Relaxed structures from a DFT study of Ru on Zr's site in ZrO2 (P21/c)

They can include metastable forms and reference structures, such as a clean host or a free molecule. Learned potentials proposed many of the starting structures, and made any amorphous part.

A periodic cell (O96RuZr47, net moment 2 μB), relaxed in HSE06:
144
Lattice="-4.2917 -10.4497 -5.2508 4.2917 -10.4497 5.2508 -11.1685 5.2249 5.2802" pbc="T T T"
Zr -3.394 -10.271 -3.74
O -4.946 -9.103 -2.749
O -4.487 -6.561 -2.492
O -4.512 -11.771 -2.444
O -2.595 -4.308 -1.854
O -2.609 -14.778 -1.832
O -2.614 -9.556 -1.833
O -7.768 -9.536 -1.828
Zr -6.068 -10.668 -1.5
Zr -6.043 -5.436 -1.511
Zr -3.816 -13.287 -1.093
Zr -8.959 -8.052 -1.083
Zr -3.806 -8.068 -1.104
O -2.109 -17.395 -0.786
O -7.27 -12.152 -0.76
O -2.102 -12.172 -0.785
O -12.404 -6.939 -0.764
O -7.252 -6.924 -0.769
O -2.104 -6.931 -0.786
O -0.244 -19.75 -0.16
O -5.378 -14.41 -0.112
O -0.217 -14.421 -0.128
O -10.514 -9.179 -0.109
O -5.371 -9.174 -0.112
O -0.238 -9.183 -0.128
O -10.535 -3.959 -0.107
O -0.219 -3.983 -0.123
O -5.347 -3.93 -0.131
O -10.073 -6.494 0.143
O -4.922 -6.478 0.14
O -4.934 -11.722 0.158
O -3.012 -3.475 0.746
O -3.044 -13.965 0.799
O -8.188 -8.741 0.805
O -3.042 -8.733 0.798
O -13.377 -3.526 0.81
O -8.191 -3.518 0.799
Zr -1.342 -18.09 1.106
Zr -6.495 -12.843 1.123
Zr -1.342 -12.844 1.106
Zr -11.637 -7.625 1.12
Zr -6.483 -7.605 1.119
Zr -1.345 -7.6 1.104
Zr -11.664 -2.395 1.115
Zr -6.481 -2.387 1.105
Zr -1.296 -2.337 1.096
Zr -4.235 -15.456 1.543
Zr 0.905 -15.463 1.523
Zr -9.391 -10.232 1.541
Zr -4.246 -10.223 1.54
Zr 0.861 -10.219 1.49
Zr -9.397 -5.003 1.545
Zr -4.228 -4.964 1.509
Zr 0.91 -4.995 1.523
Zr -4.24 0.223 1.537
O -2.526 -16.582 1.847
O -2.528 -11.345 1.845
O -2.533 -6.101 1.831
O -7.689 -0.9 1.85
O -7.691 -11.358 1.864
O -12.813 -6.126 1.87
O -7.69 -6.129 1.864
O -2.535 -0.889 1.853
O -5.806 -14.335 2.517
O -0.635 -14.315 2.502
O -10.955 -9.124 2.523
O -5.805 -9.104 2.52
O -0.623 -9.093 2.514
O -10.961 -3.882 2.523
O -5.804 -3.877 2.504
O -0.64 -3.86 2.505
O -5.809 1.348 2.512
O -5.365 -17.012 2.761
O -10.516 -11.823 2.768
O -5.359 -11.793 2.777
O -0.195 -11.766 2.751
O -10.495 -6.578 2.777
O -5.355 -6.557 2.776
O -0.217 -6.555 2.761
O -10.516 -1.338 2.776
O -5.358 -1.337 2.76
O -8.64 -14.769 3.415
O -3.467 -14.77 3.422
O -8.627 -9.552 3.434
O -3.469 -9.538 3.423
O 1.722 -9.534 3.411
O -8.627 -4.321 3.431
O -3.465 -4.292 3.398
O -8.63 0.908 3.43
Zr -6.928 -15.902 3.746
Zr -12.073 -10.685 3.749
Zr -1.77 -10.671 3.741
Zr -12.082 -5.455 3.742
Zr -6.925 -5.45 3.748
Zr -1.776 -5.43 3.728
Zr -6.933 -0.207 3.739
Zr -6.932 -10.689 3.758
Zr -12.069 -0.224 3.757
Zr 0.55 -13.238 4.133
Zr -9.869 -13.335 4.188
Zr -4.676 -13.287 4.169
Zr -9.824 -8.069 4.171
Zr -4.679 -8.059 4.166
Zr 0.463 -8.025 4.175
Zr -9.835 -2.834 4.168
Zr -4.681 -2.827 4.164
Zr -9.858 2.422 4.213
O 2.299 -12.074 4.411
O -8.139 -12.175 4.488
O -2.967 -12.155 4.475
O -8.124 -6.932 4.503
O -2.971 -6.919 4.475
O -8.13 -1.709 4.482
O -1.095 -9.172 5.131
O -6.239 -3.959 5.142
O -6.246 -9.181 5.154
O -10.952 -11.755 5.406
O -5.798 -11.726 5.401
O -0.622 -11.707 5.376
O -10.944 -6.496 5.403
O -5.794 -6.508 5.429
O -0.627 -6.502 5.383
O -10.94 -1.284 5.41
O -5.797 -1.269 5.391
O -10.783 3.796 5.578
O -3.904 -8.741 6.046
O 1.229 -8.726 6.042
O -3.912 -3.525 6.05
O -9.059 -8.745 6.061
O -9.072 -3.527 6.056
O -9.015 1.662 6.055
Zr -7.358 -7.633 6.39
Zr -2.206 -7.616 6.365
Zr -7.371 -2.382 6.361
Zr -5.102 -10.224 6.806
Zr -5.116 -5.004 6.802
O -8.554 -11.352 7.114
O -8.599 -6.143 7.118
O -3.423 -6.141 7.114
O -8.564 -0.919 7.124
O -6.66 -9.082 7.782
O -6.745 -3.901 7.771
O -6.306 -6.499 8.096
Ru -7.872 -5.345 8.774

A periodic cell (O96RuZr47, charge +1, net moment 3 μB), relaxed in HSE06:
144
Lattice="-4.2917 -10.4497 -5.2508 4.2917 -10.4497 5.2508 -11.1685 5.2249 5.2802" pbc="T T T"
Zr -3.383 -10.298 -3.734
O -4.938 -9.102 -2.785
O -4.495 -6.551 -2.488
O -4.511 -11.777 -2.429
O -2.586 -4.272 -1.862
O -2.608 -14.789 -1.827
O -2.618 -9.566 -1.833
O -7.761 -9.534 -1.84
Zr -6.071 -10.669 -1.499
Zr -6.056 -5.444 -1.502
Zr -3.808 -13.294 -1.08
Zr -8.96 -8.057 -1.083
Zr -3.805 -8.07 -1.114
O -2.114 -17.408 -0.786
O -2.096 -12.181 -0.782
O -7.271 -12.146 -0.756
O -12.411 -6.937 -0.755
O -7.256 -6.928 -0.767
O -2.113 -6.921 -0.788
O -0.256 -19.869 -0.249
O -5.377 -14.416 -0.105
O -0.208 -14.434 -0.12
O -10.515 -9.179 -0.107
O -5.367 -9.173 -0.125
O -0.248 -9.18 -0.13
O -10.545 -3.961 -0.104
O -0.227 -3.986 -0.117
O -5.344 -3.927 -0.138
O -10.074 -6.498 0.142
O -4.928 -6.473 0.143
O -4.932 -11.725 0.164
O -3.003 -3.459 0.718
O -3.041 -13.971 0.806
O -8.185 -8.75 0.803
O -3.044 -8.73 0.793
O -13.415 -3.524 0.805
O -8.193 -3.521 0.797
Zr -1.37 -18.069 1.119
Zr -6.494 -12.841 1.125
Zr -1.343 -12.846 1.105
Zr -11.63 -7.636 1.122
Zr -6.483 -7.607 1.121
Zr -1.354 -7.593 1.101
Zr -11.674 -2.401 1.115
Zr -6.491 -2.383 1.11
Zr -1.273 -2.363 1.137
Zr -4.251 -15.452 1.548
Zr 0.903 -15.464 1.525
Zr -9.388 -10.236 1.54
Zr -4.243 -10.224 1.536
Zr 0.835 -10.205 1.47
Zr -9.399 -5.006 1.544
Zr -4.225 -4.961 1.509
Zr 0.915 -5.007 1.526
Zr -4.237 0.215 1.537
O -2.516 -11.341 1.844
O -2.535 -6.094 1.831
O -2.528 -0.903 1.847
O -2.539 -16.591 1.855
O -7.694 -11.366 1.871
O -12.81 -6.134 1.876
O -7.693 -6.134 1.866
O -7.694 -0.905 1.853
O -5.813 -14.336 2.521
O -0.642 -14.314 2.513
O -10.955 -9.136 2.527
O -5.803 -9.107 2.519
O -0.617 -9.088 2.514
O -10.97 -3.886 2.521
O -5.803 -3.876 2.498
O -0.636 -3.861 2.514
O -5.808 1.342 2.513
O -5.37 -17.013 2.761
O -10.519 -11.845 2.764
O -5.358 -11.794 2.779
O -0.173 -11.765 2.75
O -10.495 -6.585 2.778
O -5.353 -6.555 2.778
O -0.224 -6.551 2.763
O -10.527 -1.339 2.773
O -5.359 -1.336 2.757
O -8.646 -14.769 3.404
O -3.473 -14.772 3.422
O -8.627 -9.555 3.441
O -3.464 -9.537 3.419
O 1.726 -9.544 3.398
O -8.631 -4.32 3.428
O -3.458 -4.279 3.386
O -8.629 0.904 3.43
Zr -6.93 -15.907 3.75
Zr -12.071 -10.694 3.748
Zr -1.773 -10.671 3.742
Zr -12.08 -5.459 3.742
Zr -6.928 -5.449 3.744
Zr -1.783 -5.431 3.733
Zr -6.931 -0.207 3.74
Zr -6.931 -10.692 3.756
Zr -12.072 -0.221 3.758
Zr 0.496 -13.262 4.13
Zr -9.857 -13.335 4.175
Zr -4.681 -13.289 4.171
Zr -9.821 -8.071 4.172
Zr -4.675 -8.06 4.162
Zr 0.445 -8.012 4.183
Zr -9.839 -2.832 4.161
Zr -4.681 -2.823 4.16
Zr -9.85 2.408 4.225
O 2.347 -11.97 4.394
O -8.147 -12.186 4.484
O -2.967 -12.155 4.475
O -8.125 -6.927 4.513
O -2.973 -6.917 4.478
O -8.135 -1.709 4.482
O -1.097 -9.176 5.133
O -6.238 -3.959 5.14
O -6.252 -9.176 5.156
O -10.965 -11.781 5.407
O -5.811 -11.727 5.402
O -0.618 -11.714 5.371
O -10.941 -6.494 5.403
O -5.792 -6.513 5.435
O -0.626 -6.51 5.385
O -10.944 -1.285 5.408
O -5.799 -1.27 5.389
O -10.775 3.755 5.612
O -3.906 -8.748 6.043
O 1.233 -8.741 6.027
O -9.081 -3.528 6.05
O -3.908 -3.532 6.042
O -9.061 -8.724 6.075
O -9.007 1.644 6.055
Zr -7.378 -2.385 6.348
Zr -7.342 -7.652 6.377
Zr -2.21 -7.626 6.37
Zr -5.102 -10.229 6.807
Zr -5.102 -5.007 6.789
O -8.563 -11.349 7.111
O -3.429 -6.152 7.119
O -8.554 -6.077 7.122
O -8.566 -0.93 7.128
O -6.656 -9.081 7.784
O -6.774 -3.937 7.761
O -6.324 -6.493 8.126
Ru -7.886 -5.35 8.779

A periodic cell (O96RuZr47, charge +2, net moment 2 μB), relaxed in HSE06:
144
Lattice="-4.2917 -10.4497 -5.2508 4.2917 -10.4497 5.2508 -11.1685 5.2249 5.2802" pbc="T T T"
Zr -3.392 -10.206 -3.736
O -5.009 -8.986 -2.813
O -4.55 -6.633 -2.618
O -4.519 -11.755 -2.499
O -2.618 -14.782 -1.83
O -2.676 -9.569 -1.842
O -7.781 -9.548 -1.834
O -2.641 -4.349 -1.828
Zr -6.09 -10.68 -1.505
Zr -6.055 -5.446 -1.504
Zr -3.821 -13.273 -1.096
Zr -8.975 -8.052 -1.078
Zr -3.81 -8.065 -1.082
O -7.265 -12.154 -0.773
O -2.112 -12.168 -0.781
O -12.418 -6.931 -0.763
O -7.259 -6.928 -0.781
O -2.119 -6.941 -0.794
O -2.055 -17.394 -0.65
O -0.291 -19.539 -0.073
O -5.378 -14.416 -0.11
O -0.192 -14.425 -0.123
O -10.533 -9.178 -0.096
O -5.373 -9.193 -0.137
O -0.237 -9.179 -0.129
O -10.531 -3.952 -0.118
O -5.381 -3.971 -0.114
O -0.232 -3.935 -0.128
O -4.927 -11.736 0.14
O -10.085 -6.497 0.144
O -4.908 -6.495 0.092
O 0.138 -17.001 0.201
O -3.028 -14.009 0.778
O -8.189 -8.744 0.796
O -3.047 -8.746 0.789
O -13.35 -3.527 0.795
O -8.191 -3.54 0.772
O -3.05 -3.497 0.803
Ru -1.331 -18.047 1.084
Zr -6.499 -12.836 1.123
Zr -1.342 -12.845 1.107
Zr -11.656 -7.609 1.124
Zr -6.493 -7.616 1.107
Zr -1.343 -7.619 1.099
Zr -11.642 -2.389 1.122
Zr -6.509 -2.399 1.114
Zr -1.336 -2.382 1.094
Zr -4.274 -15.451 1.505
Zr 0.935 -15.425 1.533
Zr -9.395 -10.223 1.549
Zr -4.241 -10.238 1.538
Zr 0.901 -10.23 1.524
Zr -9.402 -5.005 1.544
Zr -4.24 -4.999 1.538
Zr 0.904 -4.996 1.523
Zr -4.27 0.168 1.59
O -2.461 -16.697 1.803
O -2.525 -6.116 1.84
O -2.544 -0.878 1.833
O -7.696 -11.354 1.864
O -2.535 -11.368 1.857
O -12.864 -6.12 1.862
O -7.693 -6.137 1.858
O -7.696 -0.919 1.871
O -0.658 -14.351 2.505
O -5.79 -14.34 2.5
O -10.975 -9.11 2.531
O -5.794 -9.108 2.509
O -0.658 -9.103 2.515
O -10.973 -3.887 2.522
O -5.805 -3.866 2.522
O -0.646 -3.868 2.506
O -5.816 1.346 2.522
O -5.349 -6.563 2.747
O -5.346 -17.013 2.759
O -10.517 -11.776 2.815
O -5.362 -11.798 2.768
O -0.205 -11.797 2.763
O -10.526 -6.565 2.777
O -0.194 -6.574 2.768
O -10.516 -1.344 2.773
O -5.34 -1.313 2.764
O -8.626 -14.765 3.429
O -3.454 -14.818 3.375
O -3.453 -9.55 3.424
O -8.624 -9.529 3.429
O 1.673 -9.517 3.444
O -8.623 -4.307 3.419
O -3.478 -4.325 3.428
O -8.632 0.911 3.427
Zr -6.924 -15.902 3.749
Zr -6.921 -10.667 3.747
Zr -1.761 -10.68 3.737
Zr -12.069 -10.627 3.746
Zr -12.088 -5.449 3.75
Zr -6.92 -5.445 3.739
Zr -1.78 -5.443 3.731
Zr -12.07 -0.223 3.756
Zr -6.94 -0.215 3.761
Zr 0.47 -8.033 4.135
Zr -9.818 -13.293 4.174
Zr -4.668 -13.297 4.153
Zr 0.473 -13.283 4.165
Zr -4.666 -8.062 4.159
Zr -9.815 -8.044 4.175
Zr -9.831 -2.839 4.175
Zr -4.685 -2.84 4.179
Zr -9.831 2.394 4.166
O -2.966 -12.173 4.467
O 2.179 -12.161 4.463
O -8.155 -12.128 4.504
O -2.938 -6.952 4.474
O -8.123 -6.915 4.5
O -8.14 -1.692 4.517
O -6.228 -9.176 5.144
O -0.94 -9.18 5.178
O -6.247 -3.957 5.157
O -5.79 -11.73 5.388
O -0.651 -11.732 5.396
O -10.953 -6.495 5.409
O -5.773 -6.497 5.387
O -0.604 -6.506 5.39
O -10.958 -1.26 5.406
O -5.8 -1.275 5.41
O -10.953 4.005 5.389
O -3.88 -8.76 6.042
O -3.906 -3.518 6.05
O -9.051 -8.726 6.072
O 1.463 -8.645 6.119
O -9.068 -3.523 6.065
O -9.062 1.701 6.062
Zr -7.34 -7.603 6.378
Zr -2.204 -7.614 6.377
Zr -7.365 -2.394 6.39
Zr -5.105 -10.231 6.791
Zr -5.109 -5.005 6.795
O -8.562 -11.356 7.122
O -8.559 -6.116 7.136
O -3.394 -6.129 7.106
O -8.588 -0.944 7.181
O -6.673 -9.109 7.773
O -6.673 -3.882 7.798
O -6.223 -6.563 8.019
Zr -7.803 -5.436 9.002

A periodic cell (O96RuZr47, charge -4), relaxed in HSE06:
144
Lattice="-4.2917 -10.4497 -5.2508 4.2917 -10.4497 5.2508 -11.1685 5.2249 5.2802" pbc="T T T"
Zr -3.412 -10.244 -3.721
O -4.991 -9.109 -2.677
O -4.491 -6.574 -2.493
O -4.535 -11.773 -2.44
O -2.614 -14.788 -1.811
O -7.798 -9.569 -1.807
O -2.638 -9.551 -1.83
O -2.629 -4.359 -1.847
Zr -6.072 -10.665 -1.482
Zr -6.064 -5.471 -1.49
Zr -3.835 -13.288 -1.096
Zr -8.968 -8.059 -1.084
Zr -3.846 -8.062 -1.061
O -2.059 -17.411 -0.812
O -7.276 -12.173 -0.778
O -2.151 -12.157 -0.801
O -7.249 -6.996 -0.773
O -2.108 -6.95 -0.805
O -12.379 -6.947 -0.763
O -0.238 -9.139 -0.218
O -5.396 -14.41 -0.126
O -0.199 -14.389 -0.117
O -10.53 -9.187 -0.125
O -5.399 -9.199 -0.064
O -10.514 -3.965 -0.145
O -5.386 -3.956 -0.111
O -0.228 -3.991 -0.101
O -0.162 -19.55 0.035
O -10.061 -6.493 0.136
O -4.947 -11.733 0.16
O -4.94 -6.508 0.16
O -3.061 -13.967 0.799
O -3.043 -8.745 0.799
O -13.284 -3.577 0.806
O -3.05 -3.505 0.79
O -8.258 -3.363 0.81
O -8.261 -8.715 0.865
Zr -1.304 -18.094 1.097
Zr -6.513 -12.846 1.115
Zr -1.32 -12.846 1.075
Zr -1.295 -7.663 1.094
Zr -11.626 -7.611 1.138
Zr -11.659 -2.387 1.102
Zr -6.485 -2.371 1.097
Zr -1.329 -2.344 1.059
Zr -6.613 -7.569 1.271
Zr -4.235 -15.464 1.529
Zr 0.911 -15.406 1.489
Zr -4.265 -5.011 1.541
Zr 0.919 -5.003 1.534
Zr -9.398 -4.949 1.482
Zr -4.239 0.229 1.517
Zr -9.43 -10.25 1.582
Zr -4.256 -10.219 1.553
O -7.552 -5.794 1.6
O -2.543 -11.358 1.832
O -7.684 -11.322 1.841
O -2.513 -6.127 1.826
O -7.68 -0.852 1.824
O -2.541 -0.879 1.837
O -2.536 -16.569 1.853
O -12.808 -6.127 1.877
O -5.799 -14.327 2.495
O -0.66 -14.345 2.498
O -10.962 -9.087 2.504
O -5.795 -9.124 2.545
O -0.655 -9.13 2.459
O -10.964 -3.85 2.485
O -0.639 -3.871 2.502
O -5.803 -3.847 2.525
O -5.806 1.357 2.489
O -0.165 -11.823 2.705
O -0.181 -6.589 2.744
O -5.356 -17.02 2.76
O -10.524 -11.833 2.775
O -5.373 -11.789 2.772
O -10.45 -6.507 2.769
O -5.315 -6.526 2.79
O -10.516 -1.317 2.773
O -5.363 -1.328 2.755
O -8.637 -14.778 3.412
O 1.623 -9.666 3.391
O -3.466 -9.541 3.429
O -7.74 -7.423 3.387
O -8.651 -4.289 3.382
O -3.466 -4.324 3.423
O -8.634 0.915 3.439
O -3.492 -14.8 3.459
O -8.77 -9.736 3.56
Zr -6.936 -15.904 3.724
Zr -1.719 -10.646 3.666
Zr -1.766 -5.47 3.713
Zr -6.941 -0.207 3.731
Zr -6.961 -10.676 3.781
Zr -12.027 -10.634 3.771
Zr -7.055 -5.513 3.753
Zr -12.079 -5.443 3.756
Zr -12.084 -0.22 3.757
Zr -4.659 -13.25 4.147
Zr 0.529 -13.266 4.145
Zr 0.547 -8.135 4.095
Zr -9.882 -13.361 4.208
Zr -4.736 -8.064 4.181
Zr -9.554 -7.876 4.187
Zr -4.701 -2.859 4.159
Zr -9.855 -2.821 4.15
Zr -9.868 2.425 4.231
O -2.93 -12.16 4.43
O 2.249 -12.237 4.392
O -8.113 -12.233 4.463
O -2.982 -6.936 4.463
O -8.115 -1.709 4.464
O -1.072 -9.173 5.105
O -6.249 -3.974 5.15
O -6.216 -9.239 5.165
O -8.538 -6.171 5.337
O -10.922 -11.686 5.408
O -5.797 -11.727 5.395
O -0.619 -11.704 5.363
O -11.029 -6.498 5.371
O -5.861 -6.536 5.41
O -0.633 -6.486 5.372
O -10.931 -1.271 5.399
O -5.794 -1.274 5.401
O -10.799 3.82 5.588
O 1.241 -8.721 6.046
O -3.912 -8.714 6.06
O -9.039 -8.609 6.119
O -9.088 -3.457 6.065
O -3.927 -3.51 6.056
O -9.019 1.679 6.08
Zr -2.196 -7.603 6.335
Zr -7.36 -2.392 6.377
Zr -7.392 -7.411 6.61
Zr -5.132 -10.191 6.805
Zr -9.95 -5.167 6.765
Zr -5.159 -5.007 6.801
O -8.539 -11.317 7.07
O -3.38 -6.102 7.076
O -8.531 -0.88 7.111
O -6.69 -9.088 7.835
O -6.72 -3.898 7.761
O -6.052 -6.571 8.05
Ru -7.91 -5.619 8.44

A periodic cell (O96RuZr47, charge -3, net moment 1 μB), relaxed in HSE06:
144
Lattice="-4.2917 -10.4497 -5.2508 4.2917 -10.4497 5.2508 -11.1685 5.2249 5.2802" pbc="T T T"
Zr -3.401 -10.203 -3.739
O -4.97 -9.124 -2.69
O -4.513 -11.786 -2.474
O -4.494 -6.592 -2.503
O -2.619 -14.752 -1.839
O -7.783 -9.553 -1.808
O -2.606 -9.531 -1.844
O -2.627 -4.346 -1.82
Zr -6.064 -10.67 -1.501
Zr -6.065 -5.462 -1.534
Zr -3.821 -13.278 -1.1
Zr -8.976 -8.064 -1.08
Zr -3.817 -8.066 -1.088
O -2.104 -17.358 -0.764
O -7.261 -12.155 -0.766
O -2.123 -12.137 -0.772
O -7.257 -6.95 -0.778
O -12.399 -6.929 -0.763
O -2.111 -6.949 -0.779
O -5.379 -14.386 -0.122
O -0.239 -14.376 -0.124
O -10.531 -9.187 -0.102
O -5.392 -9.179 -0.091
O -0.216 -9.175 -0.123
O -10.507 -3.967 -0.111
O -5.404 -3.971 -0.113
O -0.252 -3.998 -0.098
O -0.132 -19.494 0.032
O -4.932 -11.712 0.148
O -4.925 -6.503 0.12
O -10.071 -6.505 0.158
O -3.048 -13.956 0.794
O -8.203 -8.735 0.817
O -3.063 -8.744 0.799
O -13.247 -3.593 0.788
O -3.066 -3.558 0.822
O -8.203 -3.51 0.814
Zr -1.304 -18.097 1.084
Zr -6.494 -12.839 1.117
Zr -1.329 -12.826 1.104
Zr -11.67 -7.609 1.122
Zr -6.492 -7.623 1.111
Zr -1.334 -7.63 1.108
Zr -11.643 -2.4 1.12
Zr -6.494 -2.392 1.12
Zr -1.364 -2.37 1.088
Zr -4.234 -15.451 1.535
Zr 0.914 -15.448 1.523
Zr -9.401 -5.009 1.545
Zr -4.25 -5.021 1.534
Zr 0.904 -4.997 1.521
Zr -4.24 0.228 1.533
Zr -9.413 -10.225 1.563
Zr -4.253 -10.229 1.553
Zr 0.982 -10.204 1.604
O -2.534 -16.556 1.848
O -7.685 -6.123 1.84
O -7.685 -0.903 1.847
O -2.56 -11.362 1.853
O -7.693 -11.344 1.86
O -12.849 -6.142 1.886
O -2.54 -6.141 1.85
O -2.565 -0.915 1.899
O -5.783 -14.316 2.513
O -0.666 -14.348 2.495
O -10.961 -9.082 2.53
O -5.82 -9.104 2.522
O -0.765 -9.114 2.489
O -10.954 -3.896 2.527
O -5.804 -3.886 2.505
O -0.667 -3.882 2.513
O -5.81 1.346 2.514
O -5.355 -6.581 2.731
O -0.202 -6.568 2.749
O -5.329 -17.024 2.782
O -5.367 -11.787 2.776
O -0.229 -11.81 2.759
O -10.511 -11.733 2.8
O -10.504 -6.554 2.783
O -10.505 -1.373 2.776
O -5.365 -1.344 2.775
O -8.58 -14.765 3.42
O -3.474 -14.779 3.44
O -3.5 -9.571 3.441
O -8.63 -9.543 3.44
O 1.567 -9.473 3.366
O -8.625 -4.33 3.431
O -3.485 -4.342 3.435
O -8.631 0.891 3.42
Zr -6.925 -15.902 3.738
Zr -1.765 -10.663 3.732
Zr -6.917 -5.46 3.739
Zr -1.763 -5.449 3.734
Zr -6.943 -0.215 3.745
Zr -12.074 -10.662 3.77
Zr -6.938 -10.681 3.76
Zr -12.067 -5.445 3.764
Zr -12.066 -0.232 3.756
Zr 0.497 -8.083 4.144
Zr -9.859 -13.335 4.173
Zr -4.673 -13.283 4.167
Zr 0.453 -13.306 4.17
Zr -4.685 -8.053 4.168
Zr -9.822 -8.042 4.194
Zr -9.821 -2.845 4.18
Zr -4.673 -2.835 4.162
Zr -9.891 2.428 4.166
O -8.128 -12.158 4.493
O -2.971 -12.17 4.472
O -2.956 -6.958 4.451
O -8.118 -6.944 4.47
O -8.112 -1.711 4.472
O 1.997 -12.136 4.606
O -6.224 -9.195 5.145
O -1.087 -9.184 5.141
O -6.232 -3.949 5.111
O -5.777 -6.477 5.301
O -10.932 -11.664 5.402
O -5.783 -11.73 5.397
O -0.67 -11.719 5.403
O -10.948 -6.499 5.405
O -0.658 -6.458 5.396
O -10.933 -1.285 5.404
O -5.781 -1.269 5.41
O -10.891 3.892 5.486
O -9.036 -3.501 6.047
O -3.877 -3.5 6.027
O -9.053 -8.767 6.065
O -3.904 -8.721 6.055
O 1.235 -8.722 6.077
O -9.049 1.684 6.06
Zr -7.319 -7.618 6.42
Zr -2.194 -7.6 6.361
Zr -7.335 -2.385 6.396
Zr -5.101 -10.221 6.801
Zr -5.108 -4.983 6.78
O -8.533 -6.147 7.041
O -8.566 -11.386 7.127
O -3.304 -6.06 7.056
O -8.555 -0.9 7.128
O -6.519 -3.763 7.702
O -6.682 -9.21 7.768
O -5.857 -6.667 7.796
Ru -7.581 -6.304 8.864

A periodic cell (O96RuZr47, charge -2), relaxed in HSE06:
144
Lattice="-4.2917 -10.4497 -5.2508 4.2917 -10.4497 5.2508 -11.1685 5.2249 5.2802" pbc="T T T"
Zr -3.399 -10.263 -3.741
O -4.959 -9.113 -2.722
O -4.491 -6.58 -2.501
O -4.523 -11.765 -2.44
O -2.619 -14.764 -1.835
O -7.789 -9.553 -1.809
O -2.612 -9.555 -1.83
O -2.619 -4.351 -1.841
Zr -6.075 -10.67 -1.499
Zr -6.039 -5.435 -1.525
Zr -3.826 -13.278 -1.1
Zr -8.966 -8.051 -1.081
Zr -3.812 -8.074 -1.102
O -2.108 -17.384 -0.78
O -7.273 -12.166 -0.77
O -2.116 -12.158 -0.782
O -2.103 -6.953 -0.792
O -12.39 -6.945 -0.772
O -7.248 -6.936 -0.783
O -0.211 -19.66 -0.077
O -5.387 -14.394 -0.122
O -0.232 -14.412 -0.128
O -10.518 -9.183 -0.106
O -5.388 -9.177 -0.106
O -0.219 -9.182 -0.112
O -10.525 -3.963 -0.108
O -0.226 -3.983 -0.132
O -5.372 -3.942 -0.119
O -10.069 -6.495 0.149
O -4.921 -6.485 0.126
O -4.947 -11.718 0.159
O -3.053 -13.956 0.796
O -8.199 -8.725 0.817
O -3.066 -8.735 0.802
O -13.329 -3.553 0.808
O -8.202 -3.502 0.815
O -3.035 -3.496 0.78
Zr -1.327 -18.108 1.091
Zr -6.511 -12.854 1.118
Zr -1.333 -12.833 1.105
Zr -11.65 -7.619 1.121
Zr -6.486 -7.608 1.11
Zr -1.344 -7.617 1.108
Zr -11.661 -2.401 1.116
Zr -6.48 -2.388 1.103
Zr -1.32 -2.323 1.053
Zr -4.229 -15.453 1.538
Zr 0.905 -15.46 1.519
Zr -4.256 -10.23 1.546
Zr -9.4 -5.004 1.548
Zr -4.24 -4.978 1.511
Zr 0.904 -4.982 1.516
Zr -4.247 0.234 1.534
Zr -9.402 -10.227 1.551
Zr 0.945 -10.208 1.571
O -2.522 -16.562 1.84
O -2.551 -11.356 1.849
O -7.679 -6.107 1.836
O -2.538 -6.109 1.828
O -7.686 -0.887 1.84
O -7.692 -11.349 1.852
O -12.806 -6.125 1.88
O -2.544 -0.877 1.852
O -5.801 -14.331 2.515
O -0.647 -14.328 2.491
O -10.958 -9.1 2.528
O -5.817 -9.103 2.518
O -0.737 -9.094 2.504
O -10.958 -3.882 2.531
O -5.81 -3.879 2.507
O -0.65 -3.86 2.497
O -5.819 1.354 2.518
O -0.211 -11.779 2.749
O -5.354 -17.014 2.77
O -10.513 -11.776 2.78
O -5.371 -11.796 2.779
O -10.487 -6.564 2.783
O -5.353 -6.566 2.752
O -0.217 -6.554 2.751
O -10.509 -1.346 2.777
O -5.367 -1.341 2.763
O -8.632 -14.777 3.427
O -3.473 -14.775 3.435
O -8.637 -9.564 3.435
O -3.497 -9.563 3.438
O 1.557 -9.508 3.444
O -8.633 -4.335 3.444
O -3.481 -4.316 3.413
O -8.639 0.912 3.427
Zr -6.93 -15.899 3.74
Zr -1.762 -10.66 3.732
Zr -6.923 -5.459 3.742
Zr -1.774 -5.432 3.723
Zr -6.94 -0.203 3.736
Zr -12.082 -10.68 3.759
Zr -6.943 -10.694 3.759
Zr -12.069 -5.452 3.763
Zr -12.072 -0.231 3.756
Zr 0.565 -13.233 4.15
Zr -9.885 -13.349 4.191
Zr -4.673 -13.283 4.171
Zr -9.825 -8.06 4.18
Zr -4.684 -8.06 4.162
Zr 0.454 -8.048 4.162
Zr -9.832 -2.837 4.181
Zr -4.688 -2.84 4.171
Zr -9.879 2.449 4.186
O 2.238 -12.156 4.425
O -8.091 -6.983 4.441
O -8.137 -12.179 4.485
O -2.968 -12.162 4.472
O -2.967 -6.939 4.455
O -8.126 -1.705 4.469
O -6.237 -9.198 5.147
O -1.116 -9.171 5.148
O -6.25 -3.965 5.133
O -10.942 -11.732 5.404
O -5.795 -11.73 5.401
O -0.635 -11.703 5.382
O -10.953 -6.502 5.402
O -5.787 -6.501 5.375
O -0.656 -6.468 5.394
O -10.941 -1.28 5.407
O -5.792 -1.266 5.394
O -10.76 3.78 5.603
O -9.055 -8.771 6.051
O -3.921 -8.72 6.057
O 1.206 -8.696 6.084
O -9.058 -3.495 6.064
O -3.922 -3.518 6.054
O -9.01 1.659 6.054
Zr -7.336 -7.631 6.39
Zr -2.209 -7.603 6.365
Zr -7.355 -2.366 6.376
Zr -5.108 -10.223 6.807
Zr -5.156 -5.023 6.823
O -8.594 -6.192 6.971
O -8.555 -11.368 7.113
O -3.387 -6.104 7.091
O -8.563 -0.902 7.125
O -6.678 -3.815 7.739
O -6.691 -9.122 7.781
O -6.138 -6.583 7.99
Ru -7.87 -5.342 8.686
